Relaxed structures: I-4 Zr3Te(100) on P4/mmm Sr2Nb5O9(001)

1 cell of Zr3Te(100) on 4 of Sr2Nb5O9(001), with [001] along [110]; the film is strained by +3.6% and +3.0% in the plane and −3.0% along its normal. The learned potential PET-MAD placed the film on the substrate, for up to three pairs of terminations. DFT then relaxed up to 6 Å on each side of the interface, with the rest of the substrate held and the rest of the film rigid, and the same atoms of each slab alone.

The interface (20 Nb, 36 O, 8 Sr, 12 Te and 36 Zr atoms), relaxed in r2SCAN+rVV10:
112
Lattice="4.14 4.14 0 -8.28 8.28 0 0 0 40.32" pbc="T T F"
O 2.045 2.054 6.578
O -2.095 6.194 6.578
O 2.045 6.194 6.578
O -2.095 10.334 6.578
Sr -4.123 4.144 6.915
Sr 0.017 4.144 6.915
Sr -8.263 8.284 6.915
Sr -4.123 8.284 6.915
Nb -2.069 2.069 8.527
O -0.003 2.071 8.525
O -2.065 4.136 8.525
O 2.075 4.136 8.525
Nb -6.209 6.209 8.527
O -4.143 6.211 8.525
Nb -2.069 6.209 8.527
O -0.003 6.211 8.525
O -6.205 8.276 8.525
O -2.065 8.276 8.525
Nb -6.209 10.349 8.527
O -4.143 10.351 8.525
O 2.061 2.063 10.481
O -2.079 6.204 10.481
O 2.061 6.204 10.481
O -2.079 10.344 10.481
Sr 0.005 0.003 10.71
Sr -4.135 4.143 10.71
Sr 0.005 4.143 10.71
Sr -4.135 8.284 10.71
O 0.001 2.06 12.416
O -2.058 4.13 12.385
O -4.147 6.226 12.356
O -6.217 8.295 12.421
O -2.073 8.29 12.394
O -4.157 10.374 12.431
O 2.072 4.134 12.521
O 0.007 6.205 12.455
Nb 2.052 2.083 12.619
Nb -2.065 6.21 12.582
Nb 2.076 6.193 12.615
Nb -2.089 10.365 12.582
Nb -2.059 4.131 14.52
Nb -4.139 6.217 14.466
Nb -2.068 8.301 14.522
Nb -0.01 2.066 14.592
O -4.144 4.149 14.56
O 0.009 4.134 14.63
Nb 0.028 6.205 14.614
Nb -6.22 8.289 14.566
O -4.153 8.297 14.586
Nb -4.126 10.357 14.568
Nb 2.068 4.152 14.712
O -4.144 12.412 14.706
O -4.161 6.391 16.55
O -0.02 2.033 16.62
O -2.051 4.146 16.598
Nb -2.135 6.129 16.551
O -2.187 8.24 16.633
Nb -2.075 2.162 16.717
O -0.057 6.391 16.709
O -6.141 8.294 16.707
O -4.175 10.277 16.711
Nb -2.008 10.284 16.67
O 2.06 4.196 16.907
Nb 2.01 2.094 17.155
Zr -4.053 8.323 17.92
Zr -3.651 11.867 18.219
Zr -0.471 6.991 18.783
Zr 1.796 4.58 19.136
Te -3.283 5.494 19.175
Te 0.333 2.098 19.489
Zr -2.016 10.074 20.004
Zr -5.17 9.783 20.365
Zr -1.567 3.808 20.647
Zr -2.653 7.329 21.265
Te 0.307 6.046 21.4
Zr -8.164 8.369 21.536
Zr 1.108 3.26 22.229
Te -5.386 7.492 22.326
Zr -4.12 4.643 22.51
Zr -3.483 9.75 23.071
Zr -1.567 2.258 23.452
Zr -1.395 5.508 23.728
Te 3.182 3.61 24.258
Zr -6.612 9.264 24.323
Zr -4.214 6.891 24.907
Te -1.588 8.371 24.982
Zr 0.315 3.772 25.515
Zr -2.952 3.619 25.79
Zr -3.691 10.119 26.179
Zr -0.542 1.028 26.696
Te -5.929 8.203 26.943
Zr -1.876 6.299 27.001
Zr -5.101 5.414 27.754
Te 0.893 5.454 27.811
Zr 2.062 2.598 28.069
Zr -1.325 3.533 28.581
Zr -3.608 8.455 28.931
Zr -3.464 11.734 29.213
Te -2.986 5.654 29.71
Zr -0.379 7.203 29.907
Te 0.45 2.144 30.513
Zr 1.945 4.779 30.472
Zr -5.789 5.96 31.006
Zr -5.019 9.775 31.224
Zr -1.792 3.771 31.658
Zr -2.712 7.22 32.128
Zr -8.034 8.246 32.389
Te 0.117 5.949 32.663
Zr 1.519 3.204 33.06
Zr -4.519 4.709 33.34
Te -5.295 7.666 33.56
Zr -3.16 9.721 33.765

The strained slab of I-4 Zr3Te(100) alone (12 Te and 36 Zr atoms), relaxed in r2SCAN+rVV10:
48
Lattice="4.14 4.14 0 -8.28 8.28 0 0 0 28.8" pbc="T T F"
Zr -3.657 8.324 6.69
Te -2.926 5.536 6.843
Zr -7.431 7.7 6.966
Zr -0.485 7.315 7.31
Te 0.385 2.284 7.657
Zr 2.021 4.785 7.95
Zr -5.777 5.805 8.338
Zr -5.13 9.672 8.709
Zr -1.786 3.822 8.977
Zr -2.734 7.144 9.48
Zr 0.149 0.15 9.847
Te 0.17 6.034 9.781
Zr 1.028 3.287 10.575
Te -5.398 7.448 10.697
Zr -4.217 4.563 10.934
Zr -3.521 9.705 11.436
Zr -1.638 2.212 11.811
Zr -1.466 5.461 12.087
Te 3.111 3.563 12.617
Zr -6.683 9.217 12.681
Zr -4.285 6.845 13.266
Te -1.659 8.325 13.341
Zr 0.244 3.725 13.874
Zr -3.023 3.572 14.148
Zr -3.763 10.072 14.538
Zr -0.613 0.981 15.055
Te -6 8.156 15.301
Zr -1.948 6.253 15.359
Zr -5.172 5.367 16.113
Te 0.822 5.407 16.169
Zr 1.991 2.552 16.427
Zr -1.396 3.486 16.939
Zr -3.68 8.409 17.289
Zr -3.536 11.687 17.571
Te -3.057 5.607 18.069
Zr -0.451 7.157 18.266
Zr 1.874 4.733 18.831
Te 0.378 2.098 18.871
Zr -5.861 5.913 19.365
Zr -5.09 9.729 19.583
Zr -1.863 3.724 20.016
Zr -2.784 7.173 20.486
Zr -8.105 8.2 20.747
Te 0.046 5.903 21.022
Zr 1.448 3.157 21.419
Zr -4.59 4.662 21.698
Te -5.366 7.62 21.918
Zr -3.232 9.674 22.123

The interface (20 Nb, 36 O, 8 Sr, 12 Te and 36 Zr atoms), relaxed in r2SCAN+rVV10:
112
Lattice="4.14 4.14 0 -8.28 8.28 0 0 0 40.32" pbc="T T F"
O 2.045 2.054 6.548
O -2.095 6.194 6.548
O 2.045 6.194 6.548
O -2.095 10.334 6.548
Sr -4.123 4.144 6.885
Sr 0.017 4.144 6.885
Sr -8.263 8.284 6.885
Sr -4.123 8.284 6.885
Nb -2.069 2.069 8.497
O -0.003 2.071 8.495
O -2.065 4.136 8.495
O 2.075 4.136 8.495
Nb -6.209 6.209 8.497
O -4.143 6.211 8.495
Nb -2.069 6.209 8.497
O -0.003 6.211 8.495
O -6.205 8.276 8.495
O -2.065 8.276 8.495
Nb -6.209 10.349 8.497
O -4.143 10.351 8.495
O 2.061 2.063 10.451
O -2.079 6.204 10.451
O 2.061 6.204 10.451
O -2.079 10.344 10.451
Sr 0.005 0.003 10.68
Sr -4.135 4.143 10.68
Sr 0.005 4.143 10.68
Sr -4.135 8.284 10.68
O -2.079 4.145 12.343
O 0.007 2.07 12.372
O 2.08 4.133 12.39
O -4.153 6.214 12.386
O -0.009 6.208 12.383
O -6.214 8.274 12.448
O -2.081 8.287 12.418
O -4.138 10.344 12.412
Nb 2.07 6.207 12.549
Nb -2.085 6.227 12.556
Nb -6.198 10.337 12.573
Nb -2.078 10.348 12.581
Nb 0.005 2.062 14.503
Nb -2.087 4.144 14.456
O -0.001 4.148 14.517
Nb 2.078 4.145 14.51
Nb -4.173 6.214 14.529
Nb -0.013 6.215 14.507
O -0.013 8.279 14.548
O -8.275 8.279 14.572
Nb -6.208 8.278 14.619
O -4.145 8.276 14.591
Nb -2.088 8.262 14.58
Nb -4.123 10.342 14.568
Nb -2.044 2.089 16.466
O -1.939 4.135 16.542
O 0.024 2.246 16.593
Nb -2.221 6.141 16.601
O -4.193 6.161 16.64
Nb -6.145 10.399 16.607
O 1.944 4.171 16.674
O -0.035 6.158 16.683
O -1.941 8.241 16.686
O -6.264 8.306 16.745
O -4.124 10.347 16.668
Nb -2.093 10.342 16.776
Zr -0.025 4.18 17.828
Zr -0.772 7.61 18.451
Zr -6.432 8.662 18.867
Te -2.007 2.334 19.192
Zr 2.763 3.534 19.586
Te -3.613 7.936 19.555
Zr -2.382 5.146 19.93
Zr -5.827 6.008 20.277
Zr 0.286 2.576 20.909
Zr 0.242 5.831 21.159
Te -7.537 8.027 21.598
Zr -4.931 9.603 21.695
Zr -2.488 7.253 22.194
Te -4.021 4.618 22.315
Zr 2.041 4.133 22.865
Zr -1.251 3.951 23.184
Zr -6.104 6.307 23.53
Zr 1.185 1.356 24.048
Te -4.201 8.531 24.294
Zr -0.149 6.627 24.352
Zr -3.373 5.742 25.105
Te -1.519 1.642 25.162
Zr -4.49 11.207 25.42
Zr 0.403 3.861 25.932
Zr -1.909 8.796 26.317
Zr -5.877 7.906 26.593
Te -1.3 6.008 27.123
Zr -2.814 3.382 27.188
Zr -0.416 1.01 27.772
Te 2.21 2.49 27.847
Zr -4.167 6.17 28.38
Zr -3.294 10.157 28.655
Zr 0.082 4.207 28.982
Zr -0.907 7.555 29.551
Te -2.152 2.301 29.75
Zr -6.314 8.687 29.86
Zr 2.906 3.705 30.602
Te -3.561 7.848 30.701
Zr -2.437 4.938 30.994
Zr -5.765 5.872 31.504
Zr 0.107 2.589 31.76
Zr 0.429 5.948 32.116
Zr -4.865 9.744 32.479
Te -7.336 8.079 32.751
Zr -2.338 7.038 33.164
Zr 2.206 4.248 33.531
Te -4.109 4.638 33.633
Zr -1.258 4.053 33.787

The interface (20 Nb, 36 O, 8 Sr, 12 Te and 36 Zr atoms), relaxed in r2SCAN+rVV10:
112
Lattice="4.14 4.14 0 -8.28 8.28 0 0 0 40.96" pbc="T T F"
O 0.001 2.073 6.741
O -2.075 4.142 6.738
O 2.065 4.143 6.738
O -4.139 6.213 6.741
O 0.001 6.213 6.741
O -6.215 8.283 6.738
O -2.075 8.283 6.738
O -4.139 10.353 6.741
Nb -2.065 2.077 6.859
Nb 2.075 2.077 6.859
Nb -6.205 6.217 6.859
Nb -2.065 6.217 6.859
Nb 0.001 2.069 8.798
Nb -2.067 4.134 8.799
Nb 2.073 4.134 8.799
Nb -4.139 6.209 8.798
Nb 0.001 6.209 8.798
Nb -6.208 8.274 8.799
Nb -2.068 8.274 8.799
Nb -4.139 10.349 8.798
O -4.139 4.139 8.922
O 0.001 4.139 8.922
O -8.279 8.279 8.922
O -4.139 8.279 8.922
Nb -2.068 2.071 10.838
Nb 2.072 2.071 10.838
Nb -6.208 6.21 10.838
Nb -2.068 6.21 10.838
O 0 2.07 10.988
O -2.07 4.14 10.988
O 2.07 4.14 10.988
O -4.14 6.21 10.988
O 0 6.21 10.988
O -6.21 8.28 10.988
O -2.07 8.28 10.988
O -4.14 10.35 10.988
Sr -0.011 4.129 12.71
Sr 4.132 4.146 12.69
Sr -4.127 8.275 12.668
Sr 0.006 8.27 12.653
O 2.108 2.179 12.904
O 2.057 6.114 12.909
O -2.054 10.252 12.914
O -2.057 6.325 12.96
O -2.08 4.131 14.671
O -6.153 8.301 14.661
O 0.047 2.038 14.809
Nb -6.193 6.241 14.827
Nb -6.177 10.344 14.806
O -4.138 6.226 14.888
Nb -2.074 6.18 14.883
Nb 2.089 6.159 14.861
O -4.116 10.372 14.858
O 2.079 4.112 15.023
O -0.003 6.131 14.957
O -2.023 8.286 15.083
Sr -3.959 4.045 16.426
Sr -4.102 8.303 16.537
Sr -0.016 0.161 16.678
O -1.89 2.314 16.731
Sr -0.129 4.126 16.683
O -6.272 6.657 16.823
O -6.162 10.112 16.869
O -2.242 5.824 16.979
Zr -6.117 6.694 18.834
Zr -5.979 10.156 18.899
Zr -2.683 5.716 19.151
Te -1.161 8.178 19.286
Te 1.992 4.688 19.757
Zr -0.543 3.075 20.06
Zr -4.062 8.38 20.473
Zr -7.634 8.248 20.811
Zr -0.051 6.289 21.117
Zr -5.155 5.61 21.753
Te -2.32 4.482 21.859
Zr 1.789 2.707 22.018
Zr -1.449 1.732 22.715
Te -3.72 10.073 22.797
Zr -2.507 7.149 23.071
Zr -5.95 8.178 23.551
Zr 0.032 4.788 23.936
Zr 0.204 8.037 24.212
Te 0.641 2 24.742
Zr 3.267 3.514 24.806
Zr -2.615 9.421 25.391
Te -4.129 6.761 25.466
Zr 1.914 6.301 25.999
Zr -1.353 6.149 26.273
Zr -6.232 8.508 26.663
Zr 1.057 3.557 27.18
Te -4.33 10.733 27.426
Zr -4.418 4.689 27.485
Zr -3.502 7.944 28.238
Te -1.648 3.843 28.294
Zr -0.479 0.988 28.553
Zr 0.274 6.063 29.064
Zr -6.149 6.845 29.414
Zr -6.005 10.124 29.697
Te -1.387 8.184 30.194
Zr -2.921 5.593 30.391
Zr -0.596 3.169 30.956
Te 2.049 4.674 30.996
Zr -4.191 8.49 31.49
Zr -7.56 8.165 31.708
Zr -0.193 6.301 32.141
Zr -5.253 5.61 32.611
Zr 1.845 2.496 32.872
Te -2.424 4.339 33.147
Zr -1.022 1.594 33.544
Zr -2.92 7.239 33.823
Te -3.696 10.196 34.043
Zr -5.702 8.111 34.248

The strained slab of I-4 Zr3Te(100) alone (12 Te and 36 Zr atoms), relaxed in r2SCAN+rVV10:
48
Lattice="4.14 4.14 0 -8.28 8.28 0 0 0 28.8" pbc="T T F"
Zr 0.064 4.372 6.749
Te -2.12 2.364 6.916
Zr -0.933 7.362 7.287
Zr -6.44 9.246 7.387
Te -3.802 7.809 7.804
Zr 2.698 3.786 8.072
Zr -2.447 4.967 8.291
Zr -1.837 10.003 8.715
Zr 0.065 2.617 9.271
Zr 0.441 5.902 9.464
Te -7.507 8.102 9.941
Zr -4.933 9.65 10
Zr -2.523 7.264 10.501
Te -4.079 4.646 10.673
Zr 2.032 4.184 11.252
Zr -1.303 4.038 11.544
Zr -6.099 6.377 11.87
Zr 1.19 1.425 12.387
Te -4.197 8.601 12.633
Zr -0.144 6.697 12.691
Zr -3.368 5.812 13.445
Te -1.514 1.712 13.501
Zr -4.486 11.277 13.759
Zr 0.408 3.931 14.271
Zr -1.904 8.866 14.656
Zr -5.873 7.976 14.932
Zr -2.809 3.452 15.527
Te -1.295 6.078 15.462
Zr -0.411 1.079 16.111
Te 2.215 2.559 16.186
Zr -4.163 6.24 16.719
Zr -3.29 10.227 16.994
Zr 0.086 4.277 17.321
Zr -0.903 7.625 17.89
Te -2.147 2.371 18.09
Zr -6.309 8.757 18.199
Zr 2.911 3.775 18.941
Te -3.556 7.918 19.04
Zr -2.432 5.008 19.333
Zr -5.76 5.942 19.843
Zr 0.112 2.659 20.099
Zr 0.434 6.017 20.455
Zr -4.861 9.814 20.818
Te -7.331 8.148 21.09
Zr -2.333 7.108 21.503
Zr 2.211 4.318 21.87
Te -4.104 4.708 21.972
Zr -1.254 4.123 22.127
